Relaxed structures: ScRh6As4

In ScRh6As4, one As atom in 12 (9-fold site) was replaced by Si or Sb. All runs used one cell of 33 atoms, in which the atoms and the lattice relaxed.

ScRh6As4 (P-6m2), relaxed in r2SCAN+rVV10:
{"group": "P-6m2", "cell": {"a": 7.19, "c": 3.707}, "sites": [["As", "1c", "1/3", "2/3", 0], ["As", "3k", 0.3744, 0.1872, 0.5], ["Rh", "3j", 0.5335, 0.0671, 0], ["Rh", "3k", 0.1938, 0.3877, 0.5], ["Sc", "1a", 0, 0, 0]]}

ScRh6As4 (P-6m2), relaxed in HSE06:
{"group": "P-6m2", "cell": {"a": 7.175, "c": 3.686}, "sites": [["As", "1c", "1/3", "2/3", 0], ["As", "3k", 0.3768, 0.1884, 0.5], ["Rh", "3j", 0.5331, 0.0661, 0], ["Rh", "3k", 0.1932, 0.3863, 0.5], ["Sc", "1a", 0, 0, 0]]}

Si substituting for As (9-fold site) in ScRh6As4 (P-6m2), 1 in 12, relaxed in r2SCAN:
{"group": "R32", "cell": {"a": 12.448, "c": 11.146}, "sites": [["As", "6c", 0, 0, 0.1667], ["As", "9d", 0, 0.4796, 0], ["As", "18f", 0.0012, 0.48, 0.3336], ["Rh", "9d", 0, 0.859, 0], ["Rh", "9e", 0, 0.2, 0.5], ["Rh", "18f", 0.0002, 0.1998, 0.8331], ["Rh", "18f", 0.0003, 0.864, 0.3369], ["Sc", "9e", 0, 0.6693, 0.5], ["Si", "3b", 0, 0, 0.5]]}

Si substituting for As (9-fold site) in ScRh6As4 (P-6m2), 1 in 12, relaxed in PBEsol:
{"group": "R32", "cell": {"a": 12.358, "c": 11.125}, "sites": [["As", "6c", 0, 0, 0.333], ["As", "9e", 0, 0.4787, 0.5], ["As", "18f", 0.0009, 0.479, 0.8334], ["Rh", "9d", 0, 0.2, 0], ["Rh", "9e", 0, 0.8608, 0.5], ["Rh", "18f", 0.0001, 0.1999, 0.3331], ["Rh", "18f", 0.0002, 0.8643, 0.8364], ["Sc", "9d", 0, 0.6689, 0], ["Si", "3a", 0, 0, 0]]}

Si substituting for As (9-fold site) in ScRh6As4 (P-6m2), 1 in 12, relaxed in r2SCAN+rVV10:
{"group": "R32", "cell": {"a": 12.415, "c": 11.11}, "sites": [["As", "6c", 0, 0, 0.3332], ["As", "9e", 0, 0.4795, 0.5], ["As", "18f", 0.0011, 0.4799, 0.8335], ["Rh", "9d", 0, 0.2, 0], ["Rh", "9e", 0, 0.8594, 0.5], ["Rh", "18f", 0.0001, 0.1998, 0.3331], ["Rh", "18f", 0.0003, 0.864, 0.8368], ["Sc", "9d", 0, 0.669, 0], ["Si", "3a", 0, 0, 0]]}

Si substituting for As (9-fold site) in ScRh6As4 (P-6m2), 1 in 12, relaxed in HSE06:
{"group": "R32", "cell": {"a": 12.391, "c": 11.046}, "sites": [["As", "6c", 0, 0, 0.3333], ["As", "9e", 0, 0.4781, 0.5], ["As", "18f", 0.001, 0.4787, 0.8335], ["Rh", "9d", 0, 0.2001, 0], ["Rh", "9e", 0, 0.8587, 0.5], ["Rh", "18f", 0.0002, 0.1995, 0.3331], ["Rh", "18f", 0.0003, 0.8633, 0.8365], ["Sc", "9d", 0, 0.6687, 0], ["Si", "3a", 0, 0, 0]]}

Sb substituting for As (9-fold site) in ScRh6As4 (P-6m2), 1 in 12, relaxed in r2SCAN:
{"group": "R32", "cell": {"a": 12.604, "c": 11.118}, "sites": [["As", "6c", 0, 0, 0.3325], ["As", "9e", 0, 0.478, 0.5], ["As", "18f", 0.0019, 0.4808, 0.1661], ["Rh", "9d", 0, 0.2057, 0], ["Rh", "9e", 0, 0.8621, 0.5], ["Rh", "18f", 0.0002, 0.8549, 0.1728], ["Rh", "18f", 0.0012, 0.2007, 0.3342], ["Sb", "3a", 0, 0, 0], ["Sc", "9d", 0, 0.6695, 0]]}

Sb substituting for As (9-fold site) in ScRh6As4 (P-6m2), 1 in 12, relaxed in PBEsol:
{"group": "R32", "cell": {"a": 12.504, "c": 11.106}, "sites": [["As", "6c", 0, 0, 0.1671], ["As", "9d", 0, 0.4771, 0], ["As", "18f", 0.0016, 0.4797, 0.666], ["Rh", "9d", 0, 0.8629, 0], ["Rh", "9e", 0, 0.2058, 0.5], ["Rh", "18f", 0.0001, 0.8565, 0.6731], ["Rh", "18f", 0.0011, 0.2007, 0.8344], ["Sb", "3b", 0, 0, 0.5], ["Sc", "9e", 0, 0.6694, 0.5]]}

Sb substituting for As (9-fold site) in ScRh6As4 (P-6m2), 1 in 12, relaxed in r2SCAN+rVV10:
{"group": "R32", "cell": {"a": 12.569, "c": 11.081}, "sites": [["As", "6c", 0, 0, 0.3325], ["As", "9e", 0, 0.4779, 0.5], ["As", "18f", 0.0018, 0.4807, 0.1661], ["Rh", "9d", 0, 0.2057, 0], ["Rh", "9e", 0, 0.8623, 0.5], ["Rh", "18f", 0.0001, 0.8552, 0.1729], ["Rh", "18f", 0.0011, 0.2007, 0.3342], ["Sb", "3a", 0, 0, 0], ["Sc", "9d", 0, 0.6695, 0]]}

Sb substituting for As (9-fold site) in ScRh6As4 (P-6m2), 1 in 12, relaxed in HSE06:
{"group": "R32", "cell": {"a": 12.549, "c": 11.007}, "sites": [["As", "6c", 0, 0, 0.1683], ["As", "9d", 0, 0.477, 0], ["As", "18f", 0.002, 0.4796, 0.6661], ["Rh", "9d", 0, 0.8626, 0], ["Rh", "9e", 0, 0.2052, 0.5], ["Rh", "18f", 0.0003, 0.8542, 0.6727], ["Rh", "18f", 0.0011, 0.2004, 0.834], ["Sb", "3b", 0, 0, 0.5], ["Sc", "9e", 0, 0.6694, 0.5]]}
